Relaxed structures from a DFT study of Si on Ge's site next to interstitial F in Ge (Fd-3m); at the measured lattice

They can include metastable forms, forms that only their symmetry keeps from distorting, and reference structures, such as a clean host or a free molecule. Many lattices were held, and may come from another functional. Learned potentials proposed many of the starting structures, and made any amorphous part.

A supercell with the defect (1 F, 215 Ge and 1 Si atoms, charge -1), relaxed in r2SCAN:
217
Lattice="-16.9712 0.0001 0 -0.0001 16.9732 0 0 0 -16.9735" pbc="T T T"
Ge -16.257 0.743 -16.26
Ge -10.601 0.713 -16.268
Ge -4.956 0.712 -16.258
Ge -13.43 3.542 -16.267
Ge -7.78 3.541 -16.265
Ge -2.123 3.539 -16.265
Ge -16.263 6.367 -16.266
Ge -10.602 6.364 -16.265
Ge -4.948 6.369 -16.267
Ge -13.431 9.187 -16.257
Ge -7.775 9.195 -16.267
Ge -2.109 9.203 -16.279
Ge -16.212 12.018 -16.261
Ge -10.604 12.021 -16.265
Ge -4.941 12.035 -16.279
Ge -13.399 14.859 -16.259
Ge -7.776 14.852 -16.267
Ge -2.126 14.903 -16.261
Ge -12.019 2.124 -14.853
Ge -6.37 2.127 -14.851
Ge -14.849 4.952 -14.852
Ge -3.536 4.954 -14.852
Ge -12.016 7.774 -14.851
Ge -6.359 7.784 -14.853
Ge -0.706 7.785 -14.855
Ge -9.189 10.608 -14.852
Ge -3.526 10.618 -14.862
Ge -6.358 13.438 -14.855
Ge -0.698 13.446 -14.869
Ge -14.851 16.265 -14.864
Ge -9.192 16.267 -14.853
Ge -0.708 2.133 -14.84
Ge -9.192 4.952 -14.849
Ge -14.845 10.591 -14.835
Ge -12.009 13.436 -14.84
Ge -3.553 16.271 -14.835
Ge -13.439 0.703 -13.444
Ge -7.782 0.707 -13.434
Ge -2.13 0.712 -13.431
Ge -16.266 3.543 -13.429
Ge -10.609 3.534 -13.434
Ge -4.951 3.537 -13.436
Ge -13.436 6.361 -13.433
Ge -7.777 6.367 -13.437
Ge -2.12 6.368 -13.439
Ge -16.26 9.181 -13.425
Ge -10.606 9.192 -13.436
Ge -4.942 9.202 -13.446
Ge -13.431 12.014 -13.431
Ge -7.775 12.024 -13.439
Ge -2.109 12.035 -13.447
Ge -16.267 14.849 -13.439
Ge -10.601 14.85 -13.428
Ge -4.963 14.855 -13.424
Ge -14.848 2.121 -12.024
Ge -9.196 2.121 -12.019
Ge -3.536 2.127 -12.017
Ge -12.022 4.947 -12.019
Ge -6.364 4.952 -12.023
Ge -0.708 4.957 -12.021
Ge -14.85 7.768 -12.011
Ge -9.191 7.779 -12.023
Ge -3.535 7.784 -12.028
Ge -12.016 10.607 -12.017
Ge -6.359 10.609 -12.028
Ge -0.706 10.611 -12.029
Ge -14.845 13.44 -12.026
Ge -9.186 13.436 -12.021
Ge -3.532 13.438 -12.029
Ge -12.022 16.268 -12.024
Ge -6.376 16.266 -12.011
Ge -0.704 16.271 -12.026
Ge -16.264 0.707 -10.606
Ge -10.613 0.705 -10.602
Ge -4.954 0.707 -10.605
Ge -13.438 3.53 -10.602
Ge -7.781 3.535 -10.606
Ge -2.123 3.541 -10.607
Ge -16.264 6.353 -10.597
Ge -10.608 6.362 -10.606
Ge -4.95 6.367 -10.61
Ge -13.436 9.19 -10.605
Ge -7.777 9.194 -10.61
Ge -2.12 9.195 -10.612
Ge -16.263 12.023 -10.611
Ge -10.602 12.021 -10.607
Ge -4.948 12.024 -10.612
Ge -13.436 14.851 -10.607
Ge -7.791 14.852 -10.596
Ge -2.121 14.852 -10.611
Ge -12.028 2.115 -9.185
Ge -6.368 2.12 -9.191
Ge -0.706 2.128 -9.198
Ge -14.852 4.939 -9.182
Ge -9.195 4.948 -9.191
Ge -3.538 4.952 -9.195
Ge -12.022 7.775 -9.191
Ge -6.364 7.779 -9.195
Ge -0.708 7.777 -9.201
Ge -14.849 10.609 -9.195
Ge -9.192 10.606 -9.195
Ge -3.536 10.608 -9.198
Ge -12.015 13.438 -9.198
Ge -6.366 13.436 -9.201
Ge -0.705 13.439 -9.196
Ge -14.85 16.266 -9.192
Ge -9.205 16.264 -9.182
Ge -3.535 16.267 -9.195
Ge -13.442 0.701 -7.765
Ge -7.785 0.705 -7.774
Ge -2.12 0.713 -7.786
Ge -16.263 3.521 -7.764
Ge -10.612 3.531 -7.775
Ge -4.954 3.534 -7.778
Ge -13.438 6.358 -7.774
Ge -7.781 6.362 -7.778
Ge -2.123 6.364 -7.784
Ge -16.266 9.185 -7.786
Ge -10.609 9.19 -7.778
Ge -4.952 9.192 -7.78
Ge -13.43 12.024 -7.786
Ge -7.78 12.021 -7.785
Ge -2.123 12.021 -7.783
Ge -4.959 14.85 -7.786
Ge -16.265 14.85 -7.774
Ge -10.623 14.852 -7.764
Ge -9.202 2.115 -6.359
Ge -3.534 2.124 -6.367
Ge -12.027 4.941 -6.359
Ge -6.368 4.947 -6.364
Ge -0.706 4.954 -6.371
Ge -14.848 7.781 -6.364
Ge -9.196 7.775 -6.364
Ge -3.537 7.774 -6.37
Ge -12.019 10.61 -6.367
Ge -6.37 10.607 -6.371
Ge -0.708 10.596 -6.377
Ge -14.831 13.443 -6.37
Ge -9.189 13.438 -6.371
Ge -3.548 13.436 -6.377
Ge -6.363 16.268 -6.365
Ge -0.702 16.285 -6.37
Ge -14.864 2.096 -6.34
Ge -12.047 16.252 -6.339
Ge -2.12 3.542 -4.956
Ge -16.264 6.363 -4.951
Ge -4.954 6.361 -4.951
Ge -7.782 9.19 -4.95
Ge -2.13 9.188 -4.955
Ge -16.257 12.016 -4.987
Ge -10.601 12.024 -4.956
Ge -4.956 12.014 -4.955
Ge -7.78 14.851 -4.951
Ge -2.128 14.859 -4.987
Ge -16.243 0.657 -4.9
Ge -10.621 0.701 -4.944
Ge -4.944 0.703 -4.947
Ge -13.442 3.522 -4.944
Ge -7.785 3.53 -4.949
Ge -10.613 6.358 -4.949
Ge -13.44 9.2 -4.947
Ge -13.486 14.872 -4.9
Ge -0.701 2.126 -3.555
Ge -12.016 13.443 -3.555
Ge -0.703 13.441 -3.621
Ge -12.047 2.096 -3.522
Ge -6.363 2.121 -3.538
Ge -14.85 4.948 -3.536
Ge -9.205 4.938 -3.534
Ge -3.535 4.952 -3.537
Ge -12.022 7.781 -3.538
Ge -6.376 7.767 -3.536
Ge -0.704 7.782 -3.541
Ge -14.851 10.621 -3.535
Ge -9.192 10.609 -3.537
Ge -3.553 10.591 -3.541
Ge -6.361 13.44 -3.541
Ge -9.195 16.266 -3.536
Ge -3.523 16.265 -3.535
Ge -14.996 16.12 -3.39
Ge -2.127 12.018 -2.174
Ge -13.486 0.657 -2.143
Ge -7.78 0.707 -2.121
Ge -2.128 0.743 -2.129
Ge -16.265 3.531 -2.121
Ge -10.622 3.521 -2.122
Ge -4.959 3.543 -2.12
Ge -13.435 6.363 -2.121
Ge -7.79 6.353 -2.122
Ge -2.121 6.367 -2.123
Ge -16.267 9.195 -2.119
Ge -10.6 9.185 -2.12
Ge -4.963 9.181 -2.126
Ge -13.399 12.016 -2.129
Ge -7.777 12.023 -2.123
Ge -4.949 14.849 -2.119
Ge -10.612 14.85 -2.121
Si -16.463 14.652 -1.922
F -0.523 13.621 -0.892
Ge -14.831 2.127 -0.713
Ge -9.189 2.128 -0.708
Ge -3.547 2.133 -0.706
Ge -12.015 4.954 -0.708
Ge -6.366 4.957 -0.706
Ge -0.705 4.952 -0.71
Ge -14.845 7.782 -0.71
Ge -9.186 7.777 -0.706
Ge -3.532 7.785 -0.708
Ge -12.009 10.596 -0.706
Ge -6.359 10.611 -0.708
Ge -0.698 10.626 -0.716
Ge -14.765 13.441 -0.711
Ge -9.191 13.439 -0.71
Ge -3.518 13.446 -0.716
Ge -12.016 16.285 -0.713
Ge -6.361 16.271 -0.71
Ge -0.703 16.35 -0.711
